Relaxed crystal structures

RbCu2Sb2 (C2/m), relaxed in r2SCAN:
{"group": "C2/m", "cell": {"a": 13.487, "b": 4.232, "c": 4.767, "beta": 104.38}, "sites": [["Rb", "2a", 0, 0, 0], ["Cu", "4i", 0.253, 0, 0.861], ["Sb", "4i", 0.334, 0, 0.4173]]}

RbCu2Sb2 (I4/mmm), relaxed in r2SCAN:
{"group": "I4/mmm", "cell": {"a": 4.609, "c": 11.337}, "sites": [["Rb", "2a", 0, 0, 0], ["Cu", "4d", 0, 0.5, 0.25], ["Sb", "4e", 0, 0, 0.3656]]}

RbZn2Sb2 (I4/mmm), relaxed in r2SCAN:
{"group": "I4/mmm", "cell": {"a": 4.156, "c": 16.767}, "sites": [["Rb", "2a", 0, 0, 0], ["Zn", "4d", 0, 0.5, 0.25], ["Sb", "4e", 0, 0, 0.3541]]}

SmCu2Ga2 (I4/mmm), relaxed in r2SCAN:
{"group": "I4/mmm", "cell": {"a": 4.202, "c": 9.813}, "sites": [["Sm", "2a", 0, 0, 0], ["Cu", "4d", 0, 0.5, 0.25], ["Ga", "4e", 0, 0, 0.3734]]}

Er2MgCu2 (P4/mbm), relaxed in r2SCAN:
{"group": "P4/mbm", "cell": {"a": 7.584, "c": 3.591}, "sites": [["Er", "4g", 0.1688, 0.6688, 0], ["Mg", "2b", 0, 0, 0.5], ["Cu", "4h", 0.3772, 0.8772, 0.5]]}

Tm2Cu2Pb (Cmmm), relaxed in r2SCAN:
{"group": "Cmmm", "cell": {"a": 4.279, "b": 13.647, "c": 3.567}, "sites": [["Tm", "4i", 0, 0.1365, 0], ["Cu", "4j", 0, 0.2955, 0.5], ["Pb", "2c", 0.5, 0, 0.5]]}

Tm2Cu2Pb (P4/mbm), relaxed in r2SCAN:
{"group": "P4/mbm", "cell": {"a": 7.416, "c": 3.73}, "sites": [["Tm", "4g", 0.1686, 0.6686, 0], ["Pb", "2b", 0, 0, 0.5], ["Cu", "4h", 0.381, 0.881, 0.5]]}
